Relaxed surfaces of SrPtAl (P-6m2)

Miller indices refer to the conventional cell with roughly a = 4.3 Å, c = 4.5 Å. A slab's termination, or an adsorbate's site, needn't be the most stable one. Unless it was free, the lattice is the bulk crystal's, which may come from another functional.

A (0001) slab (3 Al, 3 Pt and 3 Sr atoms), relaxed in r2SCAN with the first 3 atoms held:
9
Lattice="4.261 0 0 -2.1305 3.6901 0 0 0 27.301" pbc="T T F"
Sr 0 0 12.46
Al 2.13 1.23 14.841
Pt 0 2.46 14.841
Sr 0 0 7.911
Pt 0 2.46 9.898
Al 2.13 1.23 10.119
Sr 0 0 17.291
Pt 0 2.46 19.375
Al 2.13 1.23 19.708

A (0001) slab (6 Al, 6 Pt and 6 Sr atoms), relaxed in r2SCAN:
18
Lattice="4.261 0 0 0 7.3802 0 0 0 29.6812" pbc="T T F"
Sr 0 0.152 8.045
Al 0 4.835 9.895
Pt 2.13 6.176 9.921
Al 2.13 1.26 10.177
Pt 0 2.419 10.319
Sr 0 7.304 12.449
Sr 2.13 3.727 12.458
Al 2.13 1.21 14.796
Pt 0 2.44 14.837
Pt 2.13 6.13 14.844
Al 0 4.901 14.885
Sr 0 0.037 17.224
Sr 2.13 3.613 17.232
Pt 2.13 6.109 19.362
Al 0 4.95 19.504
Al 2.13 1.144 19.786
Pt 0 2.485 19.76
Sr 2.13 3.842 21.636

A (10-12) slab (8 Al, 8 Pt and 8 Sr atoms), relaxed in r2SCAN with the first 10 atoms held:
24
Lattice="4.261 0 0 0 8.7823 0 0 0 30.7349" pbc="T T F"
Pt 0 5.938 12.367
Al 2.13 4.904 13.034
Sr 2.13 8.262 13.701
Pt 2.13 2.837 14.367
Al 0 1.803 15.034
Sr 0 5.161 15.701
Pt 0 8.518 16.368
Al 2.13 7.485 17.034
Sr 2.13 2.06 17.701
Pt 2.13 5.417 18.368
Sr 0 0.386 7.863
Pt 0 3.418 8.764
Al 2.13 2.394 9.163
Sr 2.13 5.67 9.745
Pt 2.13 0.144 10.163
Al 0 7.987 10.987
Sr 0 2.578 11.752
Al 0 4.347 19.074
Sr 0 7.674 19.609
Pt 0 2.466 20.691
Al 2.13 1.403 21.063
Sr 2.13 4.748 21.663
Pt 2.13 8.032 22.114
Al 0 0.421 22.445

A (10-13) slab (10 Al, 10 Pt and 10 Sr atoms), relaxed in r2SCAN with the first 14 atoms held:
30
Lattice="4.261 0 0 2.1305 12.0505 0 0 0 30.2203" pbc="T T F"
Sr 4.261 1.881 12.073
Al 4.261 7.341 12.316
Pt 4.261 5.081 13.288
Sr 4.261 10.541 13.531
Al 2.13 3.951 13.774
Pt 2.13 1.691 14.746
Sr 2.13 7.151 14.989
Al 4.261 0.561 15.232
Pt 2.13 10.351 16.203
Sr 4.261 3.761 16.446
Al 4.261 9.221 16.689
Pt 4.261 6.961 17.661
Sr 2.13 0.371 17.904
Al 2.13 5.831 18.147
Sr 4.26 0.402 7.922
Pt 4.26 3.265 9.28
Sr 4.26 8.797 9.33
Al 2.13 2.19 9.5
Pt 4.261 11.856 10.173
Sr 2.132 5.264 10.697
Al 2.13 10.772 10.838
Pt 2.13 8.417 11.624
Pt 2.13 3.677 19.284
Sr 2.13 9.035 19.252
Al 4.261 2.478 19.78
Pt 4.258 0.101 20.454
Sr 4.26 5.786 20.736
Al 4.258 11.275 21.117
Pt 4.259 8.952 21.774
Al 2.128 9.996 22.297

A (11-23) slab (10 Al, 10 Pt and 10 Sr atoms), relaxed in r2SCAN with the first 12 atoms held:
30
Lattice="7.3802 0 0 3.6901 7.9694 0 0 0 27.4897" pbc="T T F"
Sr 7.38 2.844 11.518
Pt 6.15 5.974 12.154
Al 8.61 5.974 12.154
Sr 3.69 1.135 12.79
Pt 2.46 4.265 13.427
Al 4.92 4.265 13.427
Sr 3.69 7.396 14.063
Al 1.23 2.557 14.699
Pt 6.15 2.557 14.699
Sr 7.38 5.687 15.336
Pt 2.46 0.848 15.972
Al 4.92 0.848 15.972
Sr 7.376 0.378 7.858
Al 8.762 3.21 8.446
Pt 6.357 3.187 8.652
Sr 7.325 6.275 9.094
Al 4.842 1.462 9.506
Pt 2.418 1.352 9.592
Sr 3.77 4.568 10.323
Pt 9.764 7.614 10.709
Al 4.85 7.668 10.896
Sr 3.698 3.903 16.522
Al 4.793 7.189 17.16
Pt 9.755 7.229 17.528
Sr 7.317 2.35 17.895
Pt 6.097 5.514 18.319
Al 8.526 5.368 18.6
Sr 3.499 0.457 19.053
Al 3.8 5.761 19.193
Pt 2.615 3.64 19.294
